Relaxed structures: Pm-3m CuAu3(100) on R-3m CuAlO2(01-12)

2 cells of CuAu3(100) on 2 of CuAlO2(01-12), with [01-1] along [2-1-10]; the film is strained by +4.0% and +0.2% in the plane and −3.1% along its normal. The learned potential PET-MAD placed the film on the substrate, for up to three pairs of terminations. DFT then relaxed up to 6 Å on each side of the interface, with the rest of the substrate held and the rest of the film rigid, and the same atoms of each slab alone.

The interface (16 Al, 18 Au, 22 Cu and 32 O atoms), relaxed in r2SCAN+rVV10:
88
Lattice="5.6686 0 0 0 5.8806 0 0 0 43.2" pbc="T T F"
O 1.416 2.818 7.018
O 4.25 2.818 7.018
Cu 1.417 1.032 7.506
Cu 4.252 1.032 7.506
Al 2.834 3.791 7.583
Al 5.668 3.791 7.583
O 1.416 5.087 7.928
O 4.251 5.087 7.928
O 2.833 3.541 9.416
O 5.668 3.541 9.416
Cu 0.001 1.752 9.887
Cu 2.835 1.752 9.887
Al 1.416 4.711 9.857
Al 4.25 4.711 9.857
O 0 5.853 10.365
O 2.834 5.853 10.365
O 1.417 4.255 11.713
O 4.251 4.255 11.713
Cu 1.417 2.466 12.223
Cu 4.252 2.466 12.223
Al 0 5.406 12.223
Al 2.834 5.406 12.223
O 1.417 0.677 12.741
O 4.252 0.677 12.741
O 0 4.937 14.062
O 2.834 4.937 14.062
Al 1.417 0.208 14.581
Al 4.252 0.208 14.581
Cu 0 3.148 14.581
Cu 2.834 3.148 14.581
O 0 1.36 15.099
O 2.834 1.36 15.099
O 1.417 5.62 16.42
O 4.252 5.62 16.42
Al 0 0.891 16.938
Al 2.834 0.891 16.938
Cu 1.417 3.832 16.938
Cu 4.252 3.832 16.938
O 1.417 2.043 17.456
O 4.252 2.043 17.456
O 0 0.422 18.778
O 2.834 0.422 18.778
Al 1.417 1.574 19.296
Al 4.252 1.574 19.296
Cu 0 4.515 19.296
Cu 2.834 4.515 19.296
O 2.833 2.726 19.808
O 5.668 2.729 19.811
O 4.252 1.12 21.149
O 1.413 1.117 21.151
Cu 1.421 5.216 21.637
Cu 4.242 5.221 21.64
Al 2.832 2.265 21.652
Al 5.664 2.273 21.655
O 1.418 3.432 22.13
O 4.239 3.44 22.131
O 2.843 1.846 23.523
O 5.662 1.87 23.543
Al 1.404 3.068 23.96
Al 4.236 3.091 23.963
Cu 2.844 0.049 24.124
Cu 0.04 0.109 24.184
O 5.661 4.16 24.422
O 2.8 4.093 24.562
Au 1.934 0.928 26.41
Cu 4.922 0.677 26.644
Au 5.158 3.293 26.6
Cu 2.362 3.584 26.63
Au 0.804 5.058 28.392
Au 3.625 5.081 28.377
Au 3.591 2.101 28.519
Au 0.796 2.106 28.669
Au 2.23 0.587 30.438
Cu 5.03 0.616 30.425
Cu 2.205 3.628 30.424
Au 5.01 3.648 30.431
Au 0.785 2.121 32.358
Au 3.618 2.122 32.358
Au 0.784 5.062 32.358
Au 3.619 5.062 32.358
Au 2.204 0.649 34.284
Cu 5.038 0.654 34.334
Cu 2.204 3.594 34.334
Au 5.038 3.59 34.284
Au 0.792 2.123 36.194
Au 3.625 2.119 36.195
Au 0.79 5.06 36.195
Au 3.627 5.063 36.194

The slab of R-3m CuAlO2(01-12) alone (16 Al, 16 Cu and 32 O atoms), relaxed in r2SCAN+rVV10:
64
Lattice="5.6686 0 0 0 5.8806 0 0 0 30.72" pbc="T T F"
O 1.416 2.818 6.617
O 4.25 2.818 6.617
Cu 1.417 1.032 7.105
Cu 4.252 1.032 7.105
Al 2.834 3.791 7.182
Al 5.668 3.791 7.182
O 1.416 5.087 7.526
O 4.251 5.087 7.526
O 2.833 3.541 9.015
O 5.668 3.541 9.015
Cu 0.001 1.752 9.486
Cu 2.835 1.752 9.486
Al 1.416 4.711 9.456
Al 4.25 4.711 9.456
O 0 5.853 9.964
O 2.834 5.853 9.964
O 1.417 4.255 11.312
O 4.251 4.255 11.312
Cu 1.417 2.466 11.822
Cu 4.252 2.466 11.822
Al 0 5.406 11.822
Al 2.834 5.406 11.822
O 1.417 0.677 12.34
O 4.252 0.677 12.34
O 0 4.937 13.661
O 2.834 4.937 13.661
Al 1.417 0.208 14.18
Al 4.252 0.208 14.18
Cu 0 3.148 14.18
Cu 2.834 3.148 14.18
O 0 1.36 14.698
O 2.834 1.36 14.698
O 1.417 5.62 16.019
O 4.252 5.62 16.019
Al 0 0.891 16.537
Al 2.834 0.891 16.537
Cu 1.417 3.832 16.537
Cu 4.252 3.832 16.537
O 1.417 2.043 17.055
O 4.252 2.043 17.055
O 0 0.422 18.377
O 2.834 0.422 18.377
Al 1.417 1.574 18.895
Al 4.252 1.574 18.895
Cu 0 4.515 18.895
Cu 2.834 4.515 18.895
O 0 2.725 19.41
O 2.834 2.725 19.409
O 1.417 1.122 20.754
O 4.252 1.122 20.754
Cu 1.417 5.22 21.225
Cu 4.251 5.22 21.225
Al 0 2.262 21.262
Al 2.834 2.262 21.262
O 1.417 3.432 21.706
O 4.251 3.432 21.706
O 0 1.881 23.187
O 2.834 1.882 23.186
Al 1.417 3.182 23.53
Al 4.251 3.181 23.529
Cu 0 0.051 23.594
Cu 2.834 0.052 23.593
O -0.001 4.15 24.099
O 2.834 4.15 24.098

The strained slab of Pm-3m CuAu3(100) alone (18 Au and 6 Cu atoms), relaxed in r2SCAN+rVV10:
24
Lattice="5.6686 0 0 0 5.8806 0 0 0 23.04" pbc="T T F"
Au 2.189 0.5 6.688
Au 5.035 3.746 6.689
Cu 5.037 0.542 6.913
Cu 2.195 3.707 6.915
Au 3.615 2.122 8.547
Au 0.78 2.126 8.555
Au 0.778 5.065 8.763
Au 3.613 5.065 8.756
Au 2.199 0.718 10.606
Cu 5.031 0.686 10.594
Au 5.028 3.533 10.606
Cu 2.196 3.566 10.593
Au 0.779 2.126 12.54
Au 3.612 2.127 12.54
Au 0.778 5.067 12.54
Au 3.614 5.066 12.54
Au 2.198 0.654 14.466
Cu 5.033 0.659 14.516
Cu 2.199 3.599 14.516
Au 5.032 3.594 14.466
Au 0.787 2.127 16.376
Au 3.619 2.124 16.377
Au 0.785 5.064 16.377
Au 3.621 5.068 16.376

The interface (16 Al, 18 Au, 22 Cu and 32 O atoms), relaxed in r2SCAN+rVV10:
88
Lattice="5.6686 0 0 0 5.8806 0 0 0 43.2" pbc="T T F"
O 1.416 2.818 6.895
O 4.25 2.818 6.895
Cu 1.417 1.032 7.383
Cu 4.252 1.032 7.383
Al 2.834 3.791 7.46
Al 5.668 3.791 7.46
O 1.416 5.087 7.805
O 4.251 5.087 7.805
O 2.833 3.541 9.293
O 5.668 3.541 9.293
Al 1.416 4.711 9.735
Al 4.25 4.711 9.735
Cu 0.001 1.752 9.765
Cu 2.835 1.752 9.765
O 0 5.853 10.242
O 2.834 5.853 10.242
O 1.417 4.255 11.591
O 4.251 4.255 11.591
Cu 1.417 2.466 12.101
Cu 4.252 2.466 12.101
Al 0 5.406 12.101
Al 2.834 5.406 12.101
O 1.417 0.677 12.619
O 4.252 0.677 12.619
O 0 4.937 13.94
O 2.834 4.937 13.94
Al 1.417 0.208 14.458
Al 4.252 0.208 14.458
Cu 0 3.148 14.458
Cu 2.834 3.148 14.458
O 0 1.36 14.976
O 2.834 1.36 14.976
O 1.417 5.62 16.298
O 4.252 5.62 16.298
Al 0 0.891 16.816
Al 2.834 0.891 16.816
Cu 1.417 3.832 16.816
Cu 4.252 3.832 16.816
O 1.417 2.043 17.334
O 4.252 2.043 17.334
O 0 0.422 18.655
O 2.834 0.422 18.655
Al 1.417 1.574 19.173
Al 4.252 1.574 19.173
Cu 0 4.515 19.173
Cu 2.834 4.515 19.173
O 0 2.725 19.683
O 2.834 2.725 19.683
O 1.417 1.128 21.037
O 4.251 1.128 21.038
Al 0 2.279 21.536
Al 2.834 2.279 21.537
Cu 1.418 5.225 21.483
Cu 4.251 5.224 21.483
O 1.417 3.448 21.977
O 4.252 3.447 21.977
O 0 1.922 23.448
O 2.835 1.921 23.447
Al 1.418 3.177 23.817
Al 4.252 3.177 23.817
Cu 0.002 0.159 24.086
Cu 2.836 0.159 24.083
O 0.001 4.21 24.304
O 2.835 4.208 24.301
Au 1.427 0.605 26.437
Au 4.255 0.606 26.437
Au 1.432 3.473 26.75
Au 4.255 3.474 26.75
Au 0.009 1.913 28.517
Cu 2.843 1.984 28.508
Cu 0.009 5.043 28.484
Au 2.843 5.107 28.487
Au 1.427 3.519 30.404
Au 4.261 3.519 30.404
Au 1.427 0.57 30.482
Au 4.258 0.573 30.482
Au 0.01 2.045 32.372
Cu 2.84 2.046 32.391
Cu 0.006 4.986 32.391
Au 2.845 4.985 32.372
Au 1.428 0.572 34.328
Au 4.263 0.574 34.33
Au 1.428 3.514 34.33
Au 4.263 3.512 34.328
Cu 2.848 2.045 36.079
Cu 0.014 4.985 36.079
Au 0.015 2.045 36.311
Au 2.849 4.985 36.311

The strained slab of Pm-3m CuAu3(100) alone (18 Au and 6 Cu atoms), relaxed in r2SCAN+rVV10:
24
Lattice="5.6686 0 0 0 5.8806 0 0 0 23.04" pbc="T T F"
Au 1.43 0.59 6.673
Au 4.264 0.59 6.673
Au 1.431 3.528 6.675
Au 4.266 3.531 6.675
Cu 2.846 2.06 8.537
Cu 0.012 5.002 8.537
Au 0.011 2.058 8.573
Au 2.846 5 8.573
Au 1.427 0.589 10.505
Au 4.26 0.591 10.505
Au 1.427 3.53 10.504
Au 4.262 3.53 10.504
Au 0.01 2.059 12.433
Au 2.845 5 12.433
Cu 2.84 2.061 12.451
Cu 0.006 5.001 12.451
Au 1.428 0.586 14.389
Au 4.263 0.588 14.39
Au 1.429 3.529 14.39
Au 4.263 3.527 14.389
Cu 2.848 2.059 16.139
Cu 0.014 4.999 16.139
Au 0.015 2.059 16.371
Au 2.849 4.999 16.371
